Relaxed structures from a DFT study of interstitial F at the C core of the basal 90° Shockley partial in SiC (P63mc)

They can include metastable forms and reference structures, such as a clean host or a free molecule. Learned potentials proposed many of the starting structures, and made any amorphous part.

The defect in the dipole's cell (C448FSi448, net moment 1 μB), relaxed in r2SCAN:
897
Lattice="19.5304 -20.1947 -1.4829 17.7455 20.1947 1.5496 0 0 12.3107" pbc="T T T"
C 19.097 -17.97 -0.002
Si 20.885 -17.34 0.005
C 15.689 -15.426 0.003
C 20.979 -15.448 0.015
Si 17.459 -14.802 0.01
Si 22.765 -14.815 0.024
C 17.5 -12.909 0.023
C 22.812 -12.914 0.035
Si 15.735 -12.28 0.021
Si 21.038 -12.281 0.031
C 10.428 -10.416 0.022
C 15.738 -10.4 0.031
C 21.053 -10.388 0.041
Si 13.965 -9.785 0.03
Si 19.273 -9.759 0.039
Si 24.619 -9.738 0.05
C 8.649 -7.944 0.009
C 13.946 -7.906 0.04
C 19.254 -7.864 0.049
Si 10.426 -7.36 0.03
Si 15.702 -7.263 0.046
C 10.417 -5.499 0.046
C 31.814 -5.317 0.037
Si 6.905 -4.907 0.029
Si 28.182 -4.563 0.04
C 6.969 -3.017 -0.01
C 33.739 -2.813 0.016
C 28.172 -2.594 0.015
Si 5.287 -2.265 -0.043
Si 31.968 -2.146 0.002
Si 26.387 -12.3 0.051
C 26.4 -10.389 0.053
C 24.618 -7.826 0.058
C 29.973 -7.822 0.052
Si 21.026 -7.227 0.055
Si 26.401 -7.168 0.06
C 15.651 -5.379 0.06
C 20.973 -5.338 0.068
C 26.386 -5.252 0.07
Si 12.151 -4.818 0.059
Si 17.399 -4.729 0.066
Si 22.742 -4.688 0.076
C 12.072 -2.929 0.081
C 17.28 -2.836 0.079
C 22.623 -2.798 0.096
Si 10.31 -2.384 0.118
Si 15.485 -2.221 0.08
Si 20.8 -2.185 0.088
Si 26.219 -2.062 0.107
C 15.228 -0.337 0.09
C 20.572 -0.303 0.1
Si 13.382 0.266 0.11
Si 18.774 0.322 0.088
Si 24.039 0.365 0.146
C 25.815 -0.221 0.229
C 9.826 -0.555 0.325
C 8.258 -0.57 1.105
C 29.641 -0.19 1.379
Si 18.236 -17.332 1.537
C 18.326 -15.441 1.548
Si 14.83 -14.78 1.544
C 7.784 -5.502 1.548
C 4.422 -2.879 1.5
C 31.004 -2.759 1.55
Si 7.887 -2.396 1.487
Si 2.692 -2.217 1.498
Si 29.21 -2.037 1.524
C 2.878 -0.317 1.479
C 34.88 -0.292 1.526
Si 4.66 0.31 1.48
Si 36.672 0.333 1.542
Si 31.414 0.383 1.472
C 4.904 2.198 1.487
C 31.588 2.274 1.523
Si 6.736 2.819 1.506
Si 33.355 2.879 1.537
Si 28.164 3.012 1.536
C 6.804 4.704 1.517
C 8.633 7.224 1.549
C 12.205 9.777 1.546
Si 10.429 10.444 1.541
Si 15.774 10.406 1.549
C 15.798 12.308 1.536
C 21.094 12.278 1.544
Si 17.58 12.929 1.537
Si 22.862 12.87 1.55
Si 12.241 12.978 1.532
C 22.89 14.75 1.537
C 17.642 14.823 1.523
Si 19.427 15.448 1.525
Si 14.097 15.486 1.517
C 19.548 17.348 1.506
Si 17.8 17.994 1.501
C 23.649 -15.46 1.561
Si 20.103 -14.808 1.555
C 14.857 -12.896 1.557
C 20.151 -12.911 1.567
C 25.484 -12.931 1.585
Si 13.09 -12.278 1.556
Si 18.381 -12.283 1.564
Si 23.708 -12.283 1.578
C 13.088 -10.409 1.565
C 18.39 -10.395 1.575
C 23.725 -10.382 1.585
Si 11.315 -9.811 1.563
Si 16.615 -9.768 1.572
Si 21.942 -9.749 1.583
Si 27.292 -9.738 1.594
C 11.304 -7.945 1.568
C 16.593 -7.879 1.582
C 21.93 -7.848 1.593
C 27.297 -7.814 1.597
Si 7.77 -7.363 1.553
Si 13.061 -7.304 1.578
Si 18.357 -7.244 1.589
Si 23.709 -7.203 1.598
Si 29.08 -7.162 1.59
C 13.025 -5.428 1.592
C 18.301 -5.357 1.601
C 23.668 -5.308 1.611
C 29.094 -5.231 1.58
Si 9.549 -4.917 1.592
Si 14.761 -4.756 1.6
Si 20.06 -4.712 1.608
Si 30.925 -4.655 1.573
Si 25.449 -4.637 1.616
C 9.559 -3.08 1.629
C 14.654 -2.863 1.616
C 19.939 -2.821 1.622
C 25.351 -2.744 1.643
Si 12.871 -2.265 1.63
Si 18.135 -2.202 1.616
Si 23.49 -2.15 1.638
Si 34.666 -2.185 1.552
C 17.917 -0.317 1.62
Si 16.105 0.306 1.619
Si 21.417 0.338 1.641
C 10.492 2.085 1.605
C 15.934 2.2 1.604
C 21.246 2.231 1.616
C 26.427 2.388 1.619
Si 12.299 2.766 1.603
Si 17.7 2.835 1.605
Si 22.988 2.874 1.62
C 12.231 4.668 1.579
C 17.612 4.725 1.589
C 22.92 4.762 1.596
C 28.178 4.867 1.55
Si 8.622 5.296 1.556
Si 14.019 5.329 1.581
Si 19.379 5.363 1.59
Si 24.665 5.426 1.589
Si 29.946 5.444 1.551
C 13.989 7.237 1.567
C 19.337 7.257 1.575
C 24.642 7.301 1.576
C 29.953 7.318 1.565
Si 12.202 7.865 1.559
Si 17.557 7.877 1.57
Si 22.869 7.891 1.575
Si 28.179 7.915 1.566
C 17.549 9.769 1.556
C 22.856 9.768 1.563
Si 21.086 10.39 1.558
Si 26.398 10.378 1.566
C 12.554 -0.384 1.684
C 23.204 -0.277 1.674
Si 10.678 0.185 1.784
Si 26.632 0.53 1.805
Si 7.467 0.229 2.799
C 5.602 -0.352 2.94
Si 28.816 0.54 2.887
C 7.018 -2.97 3.035
Si 5.333 -2.254 3.026
C 32.246 -0.263 3.023
Si 2.048 0.326 3.025
C 7.67 2.123 2.997
C 2.228 2.217 3.026
Si 4.033 2.842 3.031
C 16.895 17.362 3.045
C 19.098 -17.968 3.076
Si 20.888 -17.339 3.081
C 15.689 -15.425 3.081
C 20.979 -15.447 3.093
Si 17.458 -14.802 3.088
Si 22.768 -14.816 3.1
C 17.5 -12.908 3.1
C 22.813 -12.915 3.113
Si 15.735 -12.28 3.098
Si 21.039 -12.281 3.109
Si 26.388 -12.303 3.128
C 10.43 -10.419 3.099
C 15.738 -10.4 3.108
C 21.053 -10.388 3.119
C 26.4 -10.39 3.13
Si 13.966 -9.787 3.105
Si 19.273 -9.759 3.116
Si 24.62 -9.739 3.127
C 8.651 -7.953 3.092
C 13.948 -7.908 3.112
C 19.254 -7.864 3.126
C 24.618 -7.826 3.136
C 29.973 -7.822 3.13
Si 10.426 -7.362 3.109
Si 15.703 -7.265 3.121
Si 21.026 -7.228 3.133
Si 26.401 -7.168 3.138
C 10.418 -5.51 3.121
C 15.655 -5.381 3.133
C 20.973 -5.339 3.145
C 26.386 -5.252 3.148
C 31.814 -5.317 3.115
Si 6.936 -4.849 3.075
Si 12.151 -4.827 3.136
Si 17.403 -4.73 3.14
Si 28.181 -4.563 3.117
C 33.738 -2.813 3.094
C 28.172 -2.594 3.092
Si 31.967 -2.146 3.08
Si 34.032 0.348 3.06
C 13.247 2.167 3.144
C 18.603 2.215 3.147
C 34.204 2.239 3.076
C 29.007 2.397 3.059
Si 9.549 2.699 3.119
Si 15.023 2.817 3.141
Si 30.762 2.937 3.066
C 9.524 4.63 3.104
C 14.935 4.709 3.123
C 20.274 4.738 3.133
C 25.544 4.829 3.129
C 30.812 4.815 3.087
Si 11.321 5.3 3.113
Si 5.919 5.357 3.058
Si 16.71 5.352 3.124
Si 22.032 5.379 3.132
Si 27.3 5.459 3.097
C 11.309 7.221 3.099
C 16.67 7.251 3.11
C 21.995 7.268 3.116
C 27.294 7.325 3.103
Si 9.531 7.872 3.088
Si 14.884 7.872 3.103
Si 20.219 7.88 3.113
Si 25.52 7.908 3.112
C 9.537 9.792 3.08
C 14.881 9.771 3.09
C 20.206 9.766 3.1
C 25.512 9.775 3.106
Si 13.104 10.418 3.084
Si 18.436 10.401 3.093
Si 23.738 10.381 3.103
C 13.126 12.328 3.073
C 18.455 12.298 3.079
C 23.74 12.258 3.091
Si 14.918 12.944 3.072
Si 20.229 12.913 3.082
C 14.976 14.84 3.059
C 20.283 14.805 3.068
Si 22.056 15.415 3.076
Si 16.774 15.464 3.06
Si 22.742 -4.688 3.153
C 12.097 -2.943 3.162
C 17.29 -2.838 3.152
C 22.622 -2.798 3.173
Si 10.338 -2.406 3.197
Si 15.5 -2.223 3.151
Si 20.8 -2.185 3.163
Si 26.219 -2.062 3.184
C 15.271 -0.337 3.162
C 20.571 -0.303 3.174
Si 13.453 0.272 3.186
Si 18.774 0.322 3.159
Si 24.037 0.365 3.224
C 23.862 2.259 3.163
Si 20.358 2.85 3.15
Si 25.57 2.961 3.156
C 25.813 -0.221 3.307
C 9.922 -0.568 3.434
C 8.352 -0.548 4.151
C 2.943 -0.315 4.546
C 29.639 -0.19 4.457
Si 4.776 0.3 4.523
Si 18.236 -17.331 4.613
C 23.654 -15.466 4.634
C 18.326 -15.44 4.625
Si 14.83 -14.781 4.621
Si 20.104 -14.808 4.632
C 14.858 -12.897 4.635
C 20.151 -12.91 4.645
Si 13.091 -12.279 4.633
Si 18.381 -12.282 4.642
C 13.091 -10.411 4.642
Si 11.317 -9.816 4.639
Si 16.615 -9.769 4.65
C 11.309 -7.953 4.643
Si 7.769 -7.349 4.626
C 7.785 -5.487 4.617
C 4.448 -2.868 4.575
C 31.003 -2.759 4.627
Si 7.918 -2.373 4.57
Si 2.718 -2.213 4.571
Si 34.666 -2.185 4.63
Si 29.209 -2.037 4.602
C 34.881 -0.292 4.604
Si 36.673 0.334 4.62
Si 31.412 0.383 4.55
C 4.935 2.191 4.554
C 31.587 2.274 4.601
Si 6.769 2.79 4.553
Si 33.354 2.88 4.615
Si 28.163 3.011 4.614
C 6.816 4.691 4.585
C 28.177 4.866 4.628
Si 8.628 5.297 4.631
Si 29.946 5.444 4.629
C 8.635 7.225 4.626
C 13.992 7.241 4.644
C 29.954 7.317 4.642
Si 12.205 7.868 4.636
Si 17.559 7.878 4.647
Si 28.179 7.914 4.643
C 12.206 9.779 4.624
C 17.549 9.77 4.634
C 22.856 9.766 4.643
Si 10.429 10.445 4.619
Si 15.775 10.407 4.627
Si 21.088 10.394 4.636
Si 26.399 10.374 4.647
C 15.799 12.309 4.614
C 21.1 12.284 4.622
Si 17.582 12.93 4.615
Si 22.871 12.884 4.627
Si 12.241 12.978 4.61
C 17.643 14.823 4.602
C 22.911 14.766 4.613
Si 19.429 15.45 4.605
Si 14.097 15.486 4.595
C 19.552 17.348 4.59
Si 17.804 17.995 4.584
C 17.997 19.892 4.568
C 25.487 -12.939 4.661
Si 23.71 -12.286 4.654
C 18.39 -10.395 4.652
C 23.726 -10.384 4.663
Si 21.943 -9.75 4.66
Si 27.292 -9.738 4.671
C 16.593 -7.88 4.659
C 21.93 -7.849 4.67
C 27.297 -7.814 4.675
Si 13.065 -7.312 4.652
Si 18.357 -7.244 4.666
Si 23.709 -7.203 4.676
Si 29.08 -7.162 4.667
C 13.037 -5.442 4.663
C 18.303 -5.358 4.678
C 23.668 -5.308 4.689
C 29.094 -5.231 4.658
Si 9.554 -4.92 4.665
Si 14.77 -4.762 4.675
Si 20.062 -4.713 4.686
Si 30.924 -4.655 4.651
Si 25.448 -4.637 4.694
C 9.582 -3.09 4.708
C 14.685 -2.871 4.688
C 19.942 -2.822 4.7
C 25.35 -2.744 4.721
Si 12.911 -2.277 4.7
Si 18.141 -2.204 4.693
Si 23.488 -2.151 4.716
C 12.654 -0.388 4.741
C 17.933 -0.318 4.697
Si 16.133 0.306 4.695
Si 21.414 0.337 4.719
C 10.523 2.083 4.676
C 15.942 2.2 4.682
C 21.244 2.23 4.694
C 26.427 2.388 4.697
Si 12.316 2.773 4.678
Si 17.705 2.837 4.683
Si 22.987 2.873 4.697
C 12.241 4.675 4.656
C 17.615 4.727 4.667
C 22.919 4.761 4.674
Si 14.025 5.334 4.658
Si 19.381 5.364 4.668
Si 24.665 5.425 4.666
C 19.338 7.258 4.653
C 24.642 7.3 4.653
Si 22.869 7.89 4.653
C 23.201 -0.278 4.752
Si 10.82 0.174 4.836
Si 26.631 0.53 4.884
Si 7.595 0.247 5.82
C 5.685 -0.35 6.036
Si 28.814 0.54 5.966
C 19.1 -17.969 6.149
Si 6.944 -4.829 6.146
C 7.04 -2.956 6.139
Si 5.367 -2.25 6.104
C 32.245 -0.263 6.1
Si 2.072 0.325 6.083
Si 34.031 0.348 6.136
C 7.69 2.137 6.079
C 2.237 2.216 6.097
C 29.007 2.396 6.137
Si 4.045 2.835 6.093
Si 30.761 2.937 6.144
Si 5.926 5.344 6.127
C 14.976 14.84 6.137
C 20.292 14.809 6.145
Si 22.073 15.425 6.148
Si 16.774 15.464 6.138
C 16.895 17.362 6.123
Si 20.89 -17.34 6.151
C 15.689 -15.425 6.159
C 20.981 -15.448 6.168
Si 17.458 -14.802 6.165
Si 22.769 -14.818 6.173
C 17.5 -12.909 6.178
C 22.814 -12.917 6.189
Si 15.736 -12.28 6.176
Si 21.039 -12.282 6.186
Si 26.389 -12.305 6.203
C 10.431 -10.419 6.177
C 15.739 -10.401 6.186
C 21.053 -10.389 6.196
C 26.4 -10.391 6.207
Si 13.966 -9.788 6.184
Si 19.273 -9.759 6.194
Si 24.62 -9.74 6.204
C 8.653 -7.956 6.163
C 13.948 -7.91 6.192
C 19.253 -7.864 6.205
C 24.617 -7.827 6.213
C 29.973 -7.822 6.207
Si 10.43 -7.369 6.181
Si 15.704 -7.267 6.2
Si 21.025 -7.228 6.211
Si 26.401 -7.168 6.216
C 10.431 -5.524 6.193
C 15.658 -5.384 6.212
C 20.972 -5.339 6.224
C 26.386 -5.252 6.225
C 31.814 -5.317 6.192
Si 12.172 -4.846 6.207
Si 17.406 -4.732 6.219
Si 22.742 -4.688 6.231
Si 28.181 -4.563 6.195
C 12.156 -2.981 6.228
C 17.299 -2.841 6.232
C 33.738 -2.813 6.171
C 28.171 -2.594 6.17
Si 10.41 -2.439 6.242
Si 15.514 -2.227 6.23
Si 20.799 -2.186 6.243
Si 31.966 -2.146 6.157
C 15.309 -0.34 6.238
Si 18.773 0.32 6.243
C 13.259 2.168 6.223
C 18.602 2.214 6.227
C 34.203 2.239 6.153
C 23.861 2.259 6.241
Si 9.568 2.698 6.184
Si 15.03 2.82 6.22
Si 20.357 2.849 6.229
Si 25.57 2.961 6.234
C 9.533 4.632 6.177
C 14.939 4.712 6.202
C 20.274 4.738 6.211
C 25.544 4.83 6.206
C 30.812 4.815 6.165
Si 11.325 5.304 6.187
Si 16.713 5.354 6.202
Si 22.031 5.379 6.21
Si 27.3 5.459 6.174
C 11.311 7.224 6.176
C 16.671 7.252 6.188
C 21.995 7.267 6.194
C 27.294 7.324 6.181
Si 9.532 7.873 6.165
Si 14.886 7.874 6.181
Si 20.22 7.881 6.19
Si 25.52 7.906 6.189
C 9.537 9.792 6.158
C 14.881 9.772 6.168
C 20.207 9.767 6.177
C 25.511 9.771 6.184
Si 13.104 10.419 6.162
Si 18.437 10.402 6.171
Si 23.739 10.383 6.18
C 13.126 12.328 6.151
C 18.458 12.299 6.156
C 23.742 12.261 6.168
Si 14.918 12.945 6.15
Si 20.234 12.917 6.158
C 22.622 -2.798 6.252
Si 26.218 -2.062 6.262
C 20.57 -0.304 6.255
Si 13.512 0.274 6.251
Si 24.036 0.365 6.302
C 10.163 -0.609 6.388
C 25.811 -0.221 6.384
C 8.714 -0.618 6.922
C 29.64 -0.19 7.535
C 4.444 -2.867 7.646
Si 2.714 -2.213 7.641
C 2.942 -0.316 7.614
Si 4.766 0.302 7.576
Si 31.412 0.383 7.628
C 4.931 2.188 7.629
Si 6.76 2.782 7.62
C 18.011 19.892 7.637
Si 18.237 -17.332 7.689
C 23.652 -15.465 7.71
C 18.327 -15.441 7.702
Si 14.83 -14.78 7.699
Si 20.105 -14.809 7.708
C 14.858 -12.896 7.713
C 20.151 -12.911 7.722
C 25.486 -12.936 7.737
Si 13.091 -12.279 7.711
Si 18.382 -12.283 7.72
Si 23.709 -12.285 7.731
C 13.09 -10.41 7.721
C 18.39 -10.395 7.73
C 23.725 -10.384 7.74
Si 11.316 -9.815 7.718
Si 16.615 -9.769 7.728
Si 21.942 -9.75 7.738
Si 27.292 -9.739 7.748
C 11.308 -7.952 7.724
C 16.593 -7.879 7.739
C 21.93 -7.849 7.748
Si 7.771 -7.36 7.694
Si 13.066 -7.314 7.734
Si 18.357 -7.244 7.745
Si 29.08 -7.162 7.745
C 7.791 -5.504 7.681
C 13.041 -5.446 7.748
C 29.094 -5.232 7.736
Si 9.562 -4.931 7.725
Si 30.924 -4.655 7.728
C 31.003 -2.759 7.705
Si 8.021 -2.285 7.657
Si 34.667 -2.185 7.705
Si 29.21 -2.037 7.68
C 34.883 -0.292 7.677
Si 36.677 0.334 7.688
C 10.53 2.083 7.747
C 31.587 2.274 7.678
Si 33.354 2.88 7.692
Si 28.163 3.011 7.692
C 6.818 4.682 7.667
C 12.242 4.678 7.733
C 17.613 4.725 7.746
C 28.177 4.867 7.706
Si 8.629 5.294 7.702
Si 14.026 5.335 7.736
Si 19.38 5.363 7.746
Si 24.665 5.425 7.744
Si 29.946 5.444 7.707
C 8.635 7.222 7.703
C 13.992 7.241 7.722
C 19.338 7.257 7.731
C 24.642 7.3 7.731
C 29.955 7.317 7.72
Si 12.205 7.867 7.714
Si 17.558 7.878 7.726
Si 22.869 7.89 7.731
Si 28.18 7.914 7.721
C 12.206 9.779 7.703
C 17.55 9.77 7.711
C 22.856 9.766 7.719
Si 10.429 10.444 7.697
Si 15.775 10.407 7.705
Si 21.089 10.395 7.714
Si 26.4 10.373 7.721
C 15.8 12.309 7.691
C 21.102 12.285 7.7
Si 17.582 12.93 7.692
Si 22.873 12.888 7.702
Si 12.241 12.978 7.688
C 17.644 14.824 7.678
C 22.916 14.769 7.69
Si 14.097 15.486 7.673
Si 19.432 15.451 7.677
C 19.558 17.35 7.66
Si 17.81 17.996 7.656
C 27.297 -7.814 7.752
Si 23.709 -7.203 7.754
C 18.302 -5.358 7.759
C 23.667 -5.308 7.767
Si 14.774 -4.765 7.754
Si 20.061 -4.713 7.765
Si 25.448 -4.637 7.772
C 9.628 -3.121 7.755
C 14.693 -2.874 7.772
C 19.941 -2.822 7.781
C 25.349 -2.744 7.799
Si 12.925 -2.285 7.77
Si 18.138 -2.204 7.777
Si 23.488 -2.151 7.795
C 12.727 -0.39 7.8
C 17.927 -0.319 7.787
C 23.201 -0.278 7.831
Si 10.945 0.193 7.82
Si 16.123 0.304 7.789
Si 21.414 0.337 7.799
C 15.938 2.199 7.767
C 21.245 2.23 7.773
C 26.427 2.388 7.775
Si 12.32 2.782 7.754
Si 17.703 2.835 7.764
Si 22.987 2.873 7.775
C 22.919 4.761 7.752
Si 26.631 0.53 7.96
C 8.627 -0.615 8.483
Si 28.815 0.54 9.044
C 19.099 -17.97 9.227
Si 20.887 -17.341 9.231
C 15.689 -15.426 9.236
C 20.98 -15.449 9.245
Si 17.459 -14.803 9.243
C 8.651 -7.946 9.245
Si 6.906 -4.895 9.177
C 6.993 -3.019 9.157
C 33.739 -2.813 9.248
C 28.172 -2.593 9.248
Si 5.329 -2.266 9.18
Si 31.967 -2.146 9.234
C 10.015 -0.584 9.233
C 5.573 -0.347 9.155
C 32.247 -0.263 9.177
Si 2.056 0.325 9.151
Si 7.312 0.341 9.169
Si 34.033 0.348 9.211
C 2.231 2.215 9.171
C 7.631 2.158 9.217
C 34.205 2.239 9.229
C 29.007 2.397 9.215
Si 4.035 2.838 9.168
Si 30.762 2.937 9.222
C 30.812 4.815 9.243
Si 5.921 5.349 9.203
Si 9.53 7.871 9.242
C 9.536 9.791 9.236
C 14.881 9.771 9.246
Si 13.104 10.418 9.24
Si 18.437 10.401 9.248
C 13.126 12.328 9.228
C 18.457 12.299 9.233
C 23.741 12.258 9.244
Si 14.918 12.944 9.227
Si 20.232 12.915 9.234
C 14.976 14.84 9.214
C 20.288 14.808 9.22
Si 22.065 15.422 9.214
Si 16.775 15.464 9.213
C 16.897 17.362 9.196
Si 22.767 -14.817 9.252
C 17.5 -12.909 9.256
C 22.814 -12.915 9.266
Si 15.736 -12.28 9.254
Si 21.039 -12.282 9.264
Si 26.387 -12.304 9.282
C 10.429 -10.416 9.256
C 15.739 -10.4 9.265
C 21.053 -10.389 9.274
C 26.399 -10.391 9.285
Si 13.966 -9.787 9.264
Si 19.273 -9.759 9.272
Si 24.619 -9.74 9.282
C 13.947 -7.908 9.275
C 19.253 -7.864 9.283
C 24.618 -7.827 9.291
C 29.973 -7.823 9.285
Si 10.43 -7.368 9.262
Si 15.703 -7.265 9.281
Si 21.025 -7.228 9.289
Si 26.401 -7.168 9.293
C 10.429 -5.514 9.272
C 15.654 -5.382 9.296
C 20.972 -5.339 9.302
C 26.386 -5.252 9.303
C 31.814 -5.317 9.27
Si 12.169 -4.835 9.282
Si 17.403 -4.731 9.3
Si 22.742 -4.688 9.309
Si 28.181 -4.563 9.273
C 12.125 -2.961 9.306
C 17.29 -2.839 9.316
C 22.622 -2.798 9.33
Si 10.378 -2.416 9.268
Si 15.501 -2.225 9.319
Si 20.799 -2.185 9.323
Si 26.219 -2.062 9.34
C 15.273 -0.339 9.342
C 20.57 -0.303 9.335
Si 18.772 0.321 9.325
C 13.241 2.164 9.309
C 18.603 2.214 9.307
C 23.862 2.259 9.319
Si 9.549 2.69 9.257
Si 15.021 2.815 9.302
Si 20.357 2.85 9.308
Si 25.57 2.961 9.312
C 9.52 4.621 9.252
C 14.933 4.707 9.28
C 20.274 4.738 9.289
C 25.544 4.83 9.284
Si 11.319 5.297 9.264
Si 16.71 5.351 9.281
Si 22.032 5.379 9.288
Si 27.3 5.459 9.252
C 11.308 7.219 9.253
C 16.669 7.251 9.266
C 21.995 7.268 9.272
C 27.294 7.325 9.259
Si 14.884 7.872 9.26
Si 20.219 7.88 9.267
Si 25.52 7.907 9.267
C 20.206 9.766 9.253
C 25.512 9.774 9.263
Si 23.738 10.381 9.255
Si 13.455 0.269 9.357
Si 24.037 0.365 9.379
C 25.813 -0.221 9.462
C 29.642 -0.19 10.612
C 4.428 -2.875 10.724
Si 7.821 -2.896 10.729
Si 2.693 -2.217 10.721
C 2.887 -0.318 10.699
Si 4.666 0.314 10.687
Si 31.414 0.383 10.705
C 4.901 2.197 10.717
Si 6.717 2.831 10.734
Si 14.097 15.486 10.75
C 19.553 17.349 10.733
Si 17.805 17.995 10.73
C 18.002 19.891 10.709
Si 18.237 -17.333 10.768
C 23.646 -15.459 10.793
C 18.327 -15.442 10.78
Si 14.83 -14.781 10.777
Si 20.105 -14.809 10.787
C 14.858 -12.896 10.79
C 20.151 -12.911 10.8
C 25.483 -12.928 10.819
Si 13.091 -12.278 10.789
Si 18.381 -12.283 10.797
Si 23.707 -12.282 10.81
C 13.089 -10.41 10.799
C 18.39 -10.395 10.808
C 23.724 -10.382 10.818
Si 11.316 -9.813 10.797
Si 16.615 -9.768 10.806
Si 21.941 -9.749 10.816
Si 27.292 -9.738 10.826
C 11.306 -7.948 10.804
C 16.593 -7.879 10.818
C 21.93 -7.848 10.826
C 27.297 -7.814 10.83
Si 7.772 -7.35 10.777
Si 13.062 -7.306 10.814
Si 18.357 -7.244 10.823
Si 23.709 -7.203 10.831
Si 29.08 -7.162 10.823
C 7.785 -5.452 10.769
C 13.027 -5.431 10.831
C 18.301 -5.357 10.837
C 23.668 -5.308 10.844
C 29.094 -5.232 10.813
Si 9.589 -4.929 10.807
Si 14.762 -4.757 10.835
Si 20.06 -4.712 10.843
Si 30.925 -4.655 10.806
Si 25.448 -4.637 10.849
C 9.579 -3.037 10.831
C 31.004 -2.759 10.782
Si 34.666 -2.185 10.783
Si 29.21 -2.037 10.757
F 7.767 -0.261 10.794
C 34.882 -0.292 10.755
Si 36.674 0.333 10.766
C 10.465 2.075 10.828
C 15.935 2.199 10.845
C 31.588 2.274 10.756
Si 12.29 2.757 10.833
Si 17.701 2.835 10.842
Si 33.355 2.879 10.769
Si 28.164 3.012 10.769
C 6.802 4.708 10.755
C 12.225 4.662 10.811
C 17.612 4.725 10.824
C 22.919 4.761 10.83
C 28.178 4.867 10.784
Si 8.622 5.292 10.784
Si 14.016 5.326 10.814
Si 19.379 5.363 10.824
Si 24.665 5.425 10.822
Si 29.946 5.445 10.785
C 8.634 7.221 10.781
C 13.987 7.235 10.799
C 19.337 7.257 10.808
C 24.642 7.301 10.809
C 29.954 7.318 10.798
Si 12.201 7.864 10.792
Si 17.557 7.877 10.803
Si 22.87 7.891 10.809
Si 28.179 7.915 10.799
C 12.205 9.776 10.78
C 17.549 9.769 10.789
C 22.856 9.768 10.798
Si 10.429 10.443 10.774
Si 15.775 10.406 10.783
Si 21.086 10.39 10.791
Si 26.399 10.377 10.801
C 15.799 12.308 10.769
C 21.095 12.278 10.777
Si 17.581 12.93 10.769
Si 22.863 12.872 10.776
Si 12.241 12.978 10.765
C 22.892 14.748 10.762
C 17.643 14.823 10.756
Si 19.429 15.45 10.754
C 14.656 -2.863 10.854
C 19.939 -2.821 10.859
C 25.35 -2.744 10.876
Si 12.87 -2.272 10.854
Si 18.135 -2.202 10.856
Si 23.489 -2.15 10.872
C 12.509 -0.394 10.885
C 17.921 -0.317 10.866
C 23.203 -0.277 10.908
Si 10.596 0.167 10.889
Si 16.112 0.306 10.871
Si 21.416 0.338 10.876
C 21.246 2.231 10.85
C 26.427 2.388 10.852
Si 22.988 2.873 10.853
Si 26.633 0.53 11.037
Si 28.817 0.54 12.12
C 5.479 -0.351 12.235
Si 2.034 0.325 12.247
C 32.248 -0.263 12.255
Si 7.193 0.323 12.317
Si 34.034 0.347 12.291
C 7.611 2.134 12.263
C 2.222 2.216 12.256
C 34.205 2.238 12.308
C 29.008 2.397 12.292
Si 4.022 2.845 12.263
Si 30.762 2.937 12.299
C 9.512 4.617 12.336
C 30.812 4.815 12.32
Si 11.314 5.292 12.345
Si 5.914 5.363 12.292
Si 27.3 5.46 12.33
C 11.306 7.216 12.332
C 16.668 7.249 12.343
C 21.995 7.268 12.35
C 27.294 7.326 12.336
Si 9.529 7.87 12.321
Si 14.882 7.87 12.337
Si 20.219 7.879 12.345
Si 25.52 7.908 12.345
C 9.536 9.79 12.313
C 14.88 9.77 12.323
C 20.205 9.765 12.332
C 25.512 9.775 12.34
Si 13.103 10.417 12.317
Si 18.436 10.4 12.326
Si 23.74 10.383 12.334
C 13.126 12.328 12.306
C 18.455 12.298 12.311
C 23.743 12.267 12.322
Si 14.918 12.944 12.305
Si 20.228 12.912 12.312
C 14.976 14.839 12.292
C 20.284 14.806 12.299
Si 22.059 15.412 12.297
Si 16.774 15.464 12.291
C 16.896 17.362 12.274
C 13.227 2.161 12.378
C 18.604 2.215 12.382
C 23.862 2.26 12.396
Si 9.528 2.684 12.354
Si 15.012 2.811 12.375
Si 20.358 2.85 12.385
Si 25.571 2.961 12.389
C 14.928 4.704 12.357
C 20.274 4.738 12.366
C 25.544 4.83 12.362
Si 16.707 5.35 12.358
Si 22.032 5.379 12.365
C 17.99 19.89 13.794
